Relaxed crystal structures

DyICl2 (C2/m), relaxed in r2SCAN+rVV10:
{"group": "C2/m", "cell": {"a": 6.716, "b": 12.856, "c": 6.446, "beta": 101.4}, "sites": [["Dy", "4g", 0, 0.1684, 0], ["I", "4i", 0.2234, 0, 0.2785], ["Cl", "8j", 0.2773, 0.1891, 0.7658]]}

DyOCl (P4/nmm), relaxed in r2SCAN+rVV10:
{"group": "P4/nmm", "origin": 2, "cell": {"a": 3.865, "c": 6.611}, "sites": [["Dy", "2c", 0.25, 0.25, 0.1693], ["O", "2a", 0.75, 0.25, 0], ["Cl", "2c", 0.25, 0.25, 0.6287]]}

DySCl (Pmmn), relaxed in r2SCAN+rVV10:
{"group": "Pmmn", "origin": 2, "cell": {"a": 3.986, "b": 5.333, "c": 7.424}, "sites": [["Dy", "2a", 0.25, 0.25, 0.1566], ["S", "2b", 0.25, 0.75, 0.0966], ["Cl", "2b", 0.75, 0.25, 0.393]]}

Dy2NCl3 (Pbcn), relaxed in r2SCAN+rVV10:
{"group": "Pbcn", "cell": {"a": 12.763, "b": 6.616, "c": 6.069}, "sites": [["Dy", "8d", 0.0915, 0.1727, 0.9921], ["N", "4c", 0, 0.0116, 0.25], ["Cl", "4c", 0, 0.503, 0.25], ["Cl", "8d", 0.2782, 0.3638, 0.109]]}

LaDyO2Cl2 (P4mm), relaxed in r2SCAN+rVV10:
{"group": "P4mm", "cell": {"a": 3.984, "c": 6.766}, "sites": [["Dy", "1a", 0, 0, 0.155], ["La", "1b", 0.5, 0.5, 0.8101], ["O", "2c", 0.5, 0, -0.0026], ["Cl", "1b", 0.5, 0.5, 0.352], ["Cl", "1a", 0, 0, 0.6092]]}

LaDyO2Cl2 (P4/nmm), relaxed in r2SCAN+rVV10:
{"group": "P4/nmm", "origin": 2, "cell": {"a": 3.989, "c": 13.489}, "sites": [["Dy", "2c", 0.25, 0.25, 0.0787], ["La", "2c", 0.25, 0.25, 0.5935], ["O", "2a", 0.75, 0.25, 0], ["O", "2b", 0.75, 0.25, 0.5], ["Cl", "2c", 0.25, 0.25, 0.8242], ["Cl", "2c", 0.25, 0.25, 0.3038]]}

LaDyO2Cl2 (Pmma), relaxed in r2SCAN+rVV10:
{"group": "Pmma", "cell": {"a": 5.658, "b": 5.656, "c": 6.735}, "sites": [["Dy", "2e", 0.25, 0, -0.1595], ["La", "2f", 0.25, 0.5, 0.1837], ["O", "4g", 0, 0.2396, 0], ["Cl", "2e", 0.25, 0, 0.3813], ["Cl", "2f", 0.25, 0.5, 0.6394]]}

LaDyO2Cl2 (P21/m), relaxed in r2SCAN+rVV10:
{"group": "P2_1/m", "cell": {"a": 7.959, "b": 3.976, "c": 6.811, "beta": 89.84}, "sites": [["Dy", "2e", 0.1217, 0.25, 0.161], ["La", "2e", 0.6275, 0.25, 0.182], ["O", "2e", 0.8819, 0.25, 0.9959], ["O", "2e", 0.3672, 0.25, 0.0034], ["Cl", "2e", 0.1159, 0.25, 0.6289], ["Cl", "2e", 0.6349, 0.25, 0.6347]]}
